Relaxed surfaces of Si2Pd9Zn9 (P21/c)

Miller indices refer to the conventional cell with roughly a = 42.4 Å, b = 4.1 Å, c = 6.8 Å, beta = 91.8°. A slab's termination, or an adsorbate's site, needn't be the most stable one. Unless it was free, the lattice is the bulk crystal's, which may come from another functional.

A (100) slab (36 Pd, 8 Si and 36 Zn atoms), relaxed in r2SCAN:
80
Lattice="4.0617 0 0 0 6.6355 0 0 0 55.0168" pbc="T T F"
Si 4.061 0.152 7.744
Si 0.005 2.427 7.718
Si 2.032 3.47 7.744
Si 2.026 5.745 7.718
Pd 1.013 2.943 9.934
Pd 1.017 6.261 9.934
Zn 3.047 1.285 10.083
Zn 3.046 4.603 10.083
Zn 1.02 1.283 12.065
Pd 3.046 2.942 12.096
Zn 1.011 4.601 12.065
Pd 3.047 6.26 12.096
Zn 3.049 1.283 14.145
Pd 1.015 2.942 14.141
Zn 3.043 4.601 14.145
Pd 1.016 6.26 14.141
Zn 1.015 1.283 16.194
Pd 3.046 2.942 16.202
Zn 1.016 4.601 16.194
Pd 3.046 6.26 16.202
Zn 3.046 1.283 18.257
Pd 1.015 2.942 18.255
Zn 3.046 4.601 18.257
Pd 1.015 6.26 18.255
Zn 1.015 1.283 20.309
Pd 3.046 2.942 20.314
Zn 1.016 4.601 20.309
Pd 3.046 6.26 20.314
Zn 3.046 1.283 22.37
Pd 1.015 2.942 22.366
Zn 3.046 4.601 22.37
Pd 1.015 6.26 22.366
Zn 1.015 1.283 24.422
Pd 3.046 2.942 24.425
Zn 1.015 4.601 24.422
Pd 3.046 6.26 24.425
Zn 3.046 1.283 26.482
Pd 1.015 2.942 26.479
Zn 3.046 4.6 26.482
Pd 1.015 6.259 26.479
Zn 1.015 1.283 28.535
Pd 3.046 2.941 28.538
Zn 1.015 4.6 28.535
Pd 3.046 6.259 28.538
Zn 3.046 1.282 30.595
Pd 1.015 2.941 30.592
Zn 3.046 4.6 30.595
Pd 1.015 6.259 30.592
Zn 1.015 1.282 32.647
Zn 1.016 4.6 32.647
Pd 3.046 2.941 32.651
Pd 3.046 6.259 32.651
Zn 3.046 1.282 34.708
Pd 1.015 2.941 34.703
Zn 3.046 4.6 34.708
Pd 1.015 6.259 34.703
Zn 1.016 1.282 36.76
Pd 3.046 2.941 36.762
Zn 1.015 4.6 36.76
Pd 3.046 6.259 36.762
Zn 3.046 1.282 38.823
Pd 1.015 2.941 38.815
Zn 3.046 4.6 38.823
Pd 1.015 6.259 38.815
Zn 1.019 1.282 40.872
Pd 3.046 2.941 40.876
Zn 1.012 4.6 40.872
Pd 3.046 6.258 40.876
Pd 1.016 2.941 42.921
Pd 1.015 6.259 42.921
Zn 3.05 1.282 42.952
Zn 3.042 4.6 42.952
Zn 1.016 1.28 44.934
Zn 1.015 4.598 44.934
Pd 3.048 2.94 45.083
Pd 3.044 6.258 45.083
Si 2.036 0.138 47.299
Si 2.03 2.413 47.273
Si 4.057 3.456 47.299
Si 0.001 5.731 47.273

A (100) slab with Pd24Zn32 beyond the crystal's formula (60 Pd, 8 Si and 68 Zn atoms), relaxed in r2SCAN:
136
Lattice="4.0617 0 0 0 6.6355 0 0 0 84.174" pbc="T T F"
Zn 3.046 1.262 7.101
Zn 1.016 2.921 7.119
Zn 3.046 4.58 7.101
Zn 1.015 6.238 7.119
Pd 3.046 2.921 9.132
Pd 3.046 6.238 9.132
Zn 1.015 1.262 9.236
Zn 1.015 4.579 9.236
Zn 3.046 1.262 11.228
Zn 3.046 4.579 11.228
Pd 1.015 2.921 11.255
Pd 1.015 6.238 11.255
Zn 1.015 1.261 13.304
Pd 3.046 2.921 13.296
Zn 1.015 4.579 13.304
Pd 3.046 6.238 13.296
Zn 3.046 1.262 15.354
Pd 1.015 2.921 15.358
Zn 3.046 4.579 15.354
Pd 1.015 6.238 15.358
Zn 1.015 1.261 17.414
Pd 3.046 2.921 17.41
Zn 1.016 4.579 17.414
Pd 3.047 6.239 17.41
Zn 3.046 1.262 19.467
Pd 1.015 2.921 19.469
Zn 3.046 4.58 19.467
Pd 1.016 6.239 19.469
Zn 1.016 1.262 21.526
Pd 3.047 2.921 21.525
Zn 1.015 4.58 21.526
Pd 3.046 6.239 21.525
Zn 3.046 1.263 23.582
Pd 1.016 2.921 23.581
Zn 3.046 4.581 23.582
Pd 1.015 6.239 23.581
Zn 1.015 1.263 25.638
Pd 3.046 2.923 25.638
Zn 1.016 4.581 25.638
Pd 3.046 6.241 25.638
Zn 3.046 1.265 27.696
Pd 1.016 2.922 27.693
Zn 3.047 4.583 27.696
Pd 1.015 6.24 27.693
Zn 1.015 1.264 29.749
Zn 1.016 4.582 29.749
Pd 3.048 2.926 29.75
Pd 3.045 6.243 29.75
Zn 3.047 1.268 31.813
Pd 1.021 2.924 31.802
Zn 3.046 4.586 31.813
Pd 1.01 6.242 31.802
Zn 1.018 1.265 33.857
Pd 3.061 2.931 33.867
Zn 1.013 4.583 33.857
Pd 3.032 6.249 33.867
Pd 1.049 2.913 35.901
Pd 0.982 6.231 35.901
Zn 3.053 1.273 35.95
Zn 3.04 4.591 35.95
Zn 1.002 1.284 37.943
Zn 1.029 4.602 37.943
Pd 3.087 2.976 38.027
Pd 3.006 6.294 38.027
Si 2.054 0.293 40.162
Si 4.039 3.611 40.162
Si 2.012 2.548 40.875
Si 0.019 5.866 40.875
Si 2.049 2.582 43.299
Si 4.043 5.9 43.299
Si 0.023 1.52 44.012
Si 2.008 4.837 44.012
Pd 0.975 2.154 46.147
Pd 1.056 5.472 46.147
Zn 3.033 0.529 46.231
Zn 3.06 3.847 46.231
Zn 1.022 0.54 48.224
Zn 1.009 3.858 48.224
Pd 3.013 2.218 48.273
Pd 3.08 5.535 48.273
Zn 3.049 0.548 50.317
Pd 1.001 2.199 50.308
Zn 3.044 3.865 50.317
Pd 1.03 5.517 50.308
Zn 1.016 0.545 52.361
Pd 3.041 2.207 52.372
Zn 1.015 3.863 52.361
Pd 3.051 5.525 52.372
Zn 3.046 0.548 54.425
Pd 1.014 2.205 54.424
Zn 3.047 3.866 54.425
Pd 1.017 5.523 54.424
Zn 1.015 0.548 56.478
Pd 3.046 2.208 56.481
Zn 1.016 3.866 56.478
Pd 3.047 5.526 56.481
Zn 3.046 0.55 58.536
Pd 1.015 2.208 58.536
Zn 3.047 3.868 58.536
Pd 1.015 5.525 58.536
Zn 1.016 0.55 60.592
Pd 3.046 2.209 60.593
Zn 1.015 3.867 60.592
Pd 3.047 5.527 60.593
Zn 3.047 0.551 62.648
Pd 1.015 2.209 62.649
Zn 3.046 3.869 62.648
Pd 1.016 5.527 62.649
Zn 1.015 0.551 64.707
Pd 3.046 2.21 64.705
Zn 1.015 3.868 64.707
Pd 3.046 5.528 64.705
Zn 3.046 0.551 66.76
Pd 1.016 2.21 66.764
Zn 3.046 3.869 66.76
Pd 1.015 5.527 66.764
Zn 1.015 0.551 68.82
Pd 3.046 2.21 68.816
Zn 1.015 3.869 68.82
Pd 3.046 5.528 68.816
Zn 3.046 0.551 70.87
Pd 1.015 2.21 70.878
Zn 3.046 3.869 70.87
Pd 1.016 5.528 70.878
Zn 1.015 0.551 72.946
Pd 3.046 2.21 72.919
Zn 1.015 3.869 72.946
Pd 3.046 5.528 72.919
Zn 3.046 0.551 74.938
Zn 3.046 3.869 74.938
Pd 1.015 2.21 75.042
Pd 1.015 5.528 75.042
Zn 1.015 0.551 77.073
Zn 3.046 2.21 77.055
Zn 1.015 3.869 77.073
Zn 3.046 5.528 77.055

A (100) slab with Pd28Zn36 beyond the crystal's formula (64 Pd, 8 Si and 72 Zn atoms), relaxed in r2SCAN:
144
Lattice="4.0617 0 0 0 6.6355 0 0 0 88.3417" pbc="T T F"
Zn 1.016 1.29 7.132
Zn 3.046 2.95 7.148
Zn 1.015 4.608 7.132
Zn 3.046 6.267 7.148
Pd 1.015 2.949 9.163
Pd 1.016 6.267 9.163
Zn 3.046 1.291 9.266
Zn 3.046 4.608 9.266
Zn 1.015 1.29 11.258
Pd 3.046 2.949 11.285
Zn 1.015 4.608 11.258
Pd 3.046 6.267 11.285
Zn 3.046 1.29 13.333
Pd 1.015 2.949 13.326
Zn 3.046 4.608 13.333
Pd 1.015 6.267 13.326
Zn 1.015 1.29 15.383
Pd 3.046 2.949 15.387
Zn 1.015 4.608 15.383
Pd 3.046 6.267 15.387
Zn 3.046 1.29 17.443
Pd 1.015 2.949 17.438
Zn 3.046 4.608 17.443
Pd 1.015 6.266 17.438
Zn 1.015 1.29 19.494
Pd 3.046 2.949 19.498
Zn 1.016 4.608 19.494
Pd 3.046 6.267 19.498
Zn 3.046 1.29 21.554
Pd 1.015 2.949 21.552
Zn 3.046 4.608 21.554
Pd 1.016 6.266 21.552
Zn 1.016 1.289 23.607
Pd 3.046 2.949 23.609
Zn 1.015 4.607 23.607
Pd 3.046 6.267 23.609
Zn 3.046 1.29 25.666
Pd 1.016 2.948 25.664
Zn 3.046 4.608 25.666
Pd 1.015 6.266 25.664
Zn 1.015 1.289 27.719
Pd 3.046 2.949 27.721
Zn 1.016 4.607 27.719
Pd 3.046 6.267 27.721
Zn 3.046 1.29 29.779
Pd 1.016 2.947 29.774
Zn 3.046 4.608 29.779
Pd 1.015 6.265 29.774
Zn 1.015 1.289 31.83
Pd 3.048 2.95 31.834
Zn 1.016 4.606 31.83
Pd 3.045 6.267 31.834
Zn 3.047 1.291 33.895
Pd 1.021 2.946 33.883
Zn 3.046 4.608 33.895
Pd 1.01 6.264 33.883
Zn 1.018 1.286 35.939
Pd 3.061 2.952 35.949
Zn 1.013 4.604 35.939
Pd 3.031 6.27 35.949
Zn 3.053 1.293 38.032
Pd 1.049 2.932 37.983
Zn 3.039 4.61 38.032
Pd 0.981 6.25 37.983
Zn 1.003 1.303 40.027
Zn 1.028 4.62 40.027
Pd 3.087 2.994 40.107
Pd 3.006 6.312 40.107
Si 2.053 0.296 42.246
Si 4.039 3.614 42.246
Si 2.013 2.55 42.959
Si 0.018 5.868 42.959
Si 2.049 2.58 45.382
Si 4.044 5.898 45.382
Si 0.022 1.517 46.096
Si 2.009 4.835 46.096
Pd 0.975 2.136 48.234
Pd 1.056 5.454 48.234
Zn 3.034 0.51 48.315
Zn 3.059 3.828 48.315
Zn 1.022 0.52 50.31
Zn 1.008 3.838 50.31
Pd 3.012 2.198 50.359
Pd 3.08 5.516 50.359
Zn 3.049 0.526 52.403
Pd 1 2.179 52.393
Zn 3.044 3.844 52.403
Pd 1.03 5.496 52.393
Zn 1.016 0.522 54.446
Zn 1.015 3.84 54.446
Pd 3.041 2.185 54.458
Pd 3.052 5.502 54.458
Zn 3.046 0.524 56.511
Pd 1.014 2.181 56.508
Zn 3.047 3.842 56.511
Pd 1.017 5.499 56.508
Zn 1.015 0.523 58.563
Pd 3.046 2.183 58.568
Zn 1.016 3.84 58.563
Pd 3.046 5.501 58.568
Zn 3.046 0.524 60.623
Pd 1.015 2.182 60.62
Zn 3.047 3.841 60.623
Pd 1.016 5.499 60.62
Zn 1.015 0.523 62.676
Pd 3.046 2.182 62.677
Zn 1.015 3.841 62.676
Pd 3.047 5.5 62.677
Zn 3.047 0.523 64.734
Pd 1.015 2.182 64.732
Zn 3.046 3.841 64.734
Pd 1.015 5.499 64.732
Zn 1.016 0.523 66.787
Pd 3.046 2.182 66.79
Zn 1.015 3.841 66.787
Pd 3.046 5.5 66.79
Zn 3.046 0.523 68.848
Pd 1.015 2.182 68.844
Zn 3.046 3.841 68.848
Pd 1.015 5.499 68.844
Zn 1.015 0.523 70.899
Pd 3.046 2.182 70.903
Zn 1.016 3.84 70.899
Pd 3.046 5.5 70.903
Zn 3.046 0.523 72.959
Pd 1.015 2.182 72.954
Zn 3.046 3.841 72.959
Pd 1.015 5.499 72.954
Zn 1.015 0.522 75.008
Pd 3.046 2.182 75.016
Zn 1.015 3.84 75.008
Pd 3.046 5.499 75.016
Zn 3.046 0.522 77.084
Pd 1.015 2.181 77.057
Zn 3.046 3.84 77.084
Pd 1.015 5.499 77.057
Zn 1.015 0.522 79.075
Zn 1.015 3.84 79.075
Pd 3.046 2.181 79.179
Pd 3.046 5.499 79.179
Zn 3.046 0.523 81.209
Zn 1.015 2.181 81.193
Zn 3.046 3.84 81.209
Zn 1.015 5.499 81.193

A (100) slab with Si24Zn8 beyond the crystal's formula (72 Pd, 40 Si and 80 Zn atoms), relaxed in r2SCAN:
192
Lattice="6.6355 0 0 0 8.1234 0 0 0 65.7086" pbc="T T F"
Zn 2.992 2.108 6.469
Zn 6.31 3.984 6.469
Zn 5.026 6.15 6.46
Zn 1.708 8.066 6.46
Si 4.614 0.305 6.909
Si 0.038 1.695 6.896
Si 3.355 4.398 6.896
Si 1.296 5.788 6.909
Si 4.062 0.02 9.237
Si 0.622 2.006 9.216
Si 3.94 4.087 9.216
Si 0.745 6.072 9.237
Si 2.905 2.016 9.959
Si 6.223 4.077 9.959
Si 2.963 6.11 10.052
Si 6.281 8.106 10.052
Si 2.913 1.98 12.343
Si 6.231 4.112 12.343
Si 6.254 0.037 12.418
Si 2.937 6.056 12.418
Si 5.165 2.097 13.13
Si 1.847 3.995 13.13
Si 5.187 6.138 13.178
Si 1.87 8.077 13.178
Zn 0.621 1.031 15.359
Zn 3.947 1.002 15.351
Pd 5.56 2.976 15.36
Pd 2.242 3.116 15.36
Zn 0.63 5.091 15.351
Zn 3.939 5.062 15.359
Pd 5.578 7.035 15.391
Pd 2.26 7.181 15.391
Zn 0.627 3.039 17.416
Zn 3.945 3.054 17.416
Zn 0.632 7.102 17.431
Zn 3.95 7.114 17.431
Pd 5.623 0.969 17.454
Pd 2.308 1.068 17.456
Pd 5.625 5.025 17.456
Pd 2.305 5.124 17.454
Zn 0.635 1.014 19.497
Zn 3.953 1.018 19.498
Pd 5.605 3.027 19.496
Pd 2.287 3.066 19.496
Zn 0.635 5.074 19.498
Zn 3.952 5.078 19.497
Pd 2.289 7.127 19.5
Pd 5.607 7.089 19.5
Zn 0.631 3.047 21.546
Zn 3.948 3.046 21.546
Zn 0.631 7.108 21.55
Zn 3.949 7.108 21.55
Pd 2.292 1.021 21.557
Pd 5.61 1.01 21.557
Pd 2.293 5.083 21.557
Pd 5.61 5.071 21.557
Zn 0.631 1.016 23.608
Zn 3.949 1.015 23.608
Pd 2.288 3.047 23.606
Pd 5.606 3.045 23.606
Zn 0.631 5.077 23.608
Zn 3.949 5.077 23.608
Pd 2.289 7.109 23.608
Pd 5.606 7.107 23.608
Pd 2.289 1.016 25.663
Pd 5.607 1.016 25.663
Zn 0.629 3.046 25.659
Zn 3.947 3.046 25.659
Pd 2.289 5.077 25.663
Pd 5.607 5.077 25.663
Zn 0.629 7.108 25.66
Zn 3.947 7.108 25.66
Zn 0.628 1.016 27.717
Zn 3.946 1.015 27.717
Pd 2.287 3.046 27.715
Pd 5.604 3.046 27.715
Zn 0.629 5.077 27.717
Zn 3.946 5.077 27.717
Pd 2.287 7.108 27.716
Pd 5.604 7.108 27.716
Pd 2.286 1.016 29.772
Pd 5.604 1.015 29.772
Zn 0.627 3.046 29.769
Zn 3.944 3.046 29.769
Pd 2.286 5.078 29.772
Pd 5.604 5.077 29.772
Zn 0.627 7.108 29.769
Zn 3.944 7.108 29.769
Zn 0.626 1.015 31.826
Zn 3.944 1.016 31.826
Pd 2.284 3.047 31.823
Pd 5.602 3.046 31.823
Zn 0.626 5.077 31.826
Zn 3.944 5.077 31.826
Pd 2.284 7.108 31.824
Pd 5.602 7.108 31.824
Pd 2.284 1.015 33.879
Pd 5.601 1.016 33.879
Zn 0.624 3.046 33.877
Zn 3.942 3.046 33.877
Pd 2.284 5.077 33.879
Pd 5.601 5.077 33.879
Zn 0.625 7.108 33.877
Zn 3.942 7.108 33.877
Zn 0.624 1.016 35.934
Zn 3.941 1.015 35.934
Pd 2.282 3.046 35.931
Pd 5.6 3.047 35.931
Zn 0.623 5.077 35.934
Zn 3.941 5.077 35.934
Pd 2.282 7.107 35.932
Pd 5.6 7.108 35.932
Pd 2.281 1.015 37.987
Pd 5.599 1.015 37.986
Zn 0.622 3.046 37.986
Zn 3.94 3.046 37.986
Pd 2.281 5.077 37.986
Pd 5.599 5.077 37.987
Zn 0.622 7.108 37.987
Zn 3.94 7.108 37.987
Zn 0.621 1.015 40.041
Zn 3.939 1.015 40.042
Pd 2.28 3.047 40.04
Pd 5.598 3.046 40.04
Zn 0.622 5.077 40.042
Zn 3.939 5.077 40.041
Pd 2.28 7.109 40.041
Pd 5.598 7.107 40.041
Pd 2.278 1.016 42.094
Pd 5.597 1.015 42.095
Zn 0.621 3.047 42.097
Zn 3.938 3.046 42.097
Pd 2.28 5.077 42.095
Pd 5.596 5.077 42.094
Zn 0.621 7.108 42.098
Zn 3.939 7.108 42.098
Zn 3.936 1.015 44.149
Pd 2.28 3.042 44.148
Pd 5.597 3.05 44.148
Zn 0.618 5.077 44.149
Pd 2.28 7.104 44.149
Pd 5.597 7.112 44.149
Zn 0.62 1.015 44.152
Zn 3.938 5.078 44.152
Pd 2.28 0.997 46.202
Pd 5.59 1.032 46.198
Zn 0.621 3.045 46.212
Zn 3.939 3.048 46.212
Pd 2.272 5.061 46.198
Pd 5.597 5.096 46.202
Zn 0.621 7.11 46.215
Zn 3.939 7.106 46.215
Zn 0.609 1.022 48.257
Zn 3.939 1.012 48.271
Pd 2.287 2.996 48.253
Pd 5.605 3.096 48.253
Zn 0.621 5.081 48.271
Zn 3.927 5.07 48.257
Pd 2.288 7.056 48.261
Pd 5.606 7.16 48.261
Pd 2.239 0.951 50.281
Pd 5.582 1.093 50.31
Pd 2.264 4.999 50.31
Pd 5.557 5.141 50.281
Zn 3.934 3.04 50.4
Zn 0.617 3.052 50.4
Zn 0.613 7.097 50.397
Zn 3.931 7.119 50.397
Si 1.964 0.138 52.53
Si 5.281 5.955 52.53
Si 5.301 1.9 52.58
Si 1.983 4.193 52.58
Si 0.878 6.216 53.32
Si 4.196 8 53.32
Si 0.909 2.13 53.382
Si 4.227 3.962 53.382
Si 0.846 6.197 55.682
Si 4.163 8.018 55.682
Si 0.906 2.098 55.764
Si 4.224 3.995 55.764
Si 6.381 0.085 56.491
Si 3.185 1.945 56.507
Si 6.502 4.148 56.507
Si 3.064 6.008 56.491
Si 5.829 0.33 58.818
Si 3.76 1.696 58.834
Si 0.442 4.397 58.834
Si 2.511 5.763 58.818
Zn 0.841 2.103 59.25
Zn 4.158 3.989 59.25
Zn 5.432 6.168 59.258
Zn 2.114 8.048 59.258
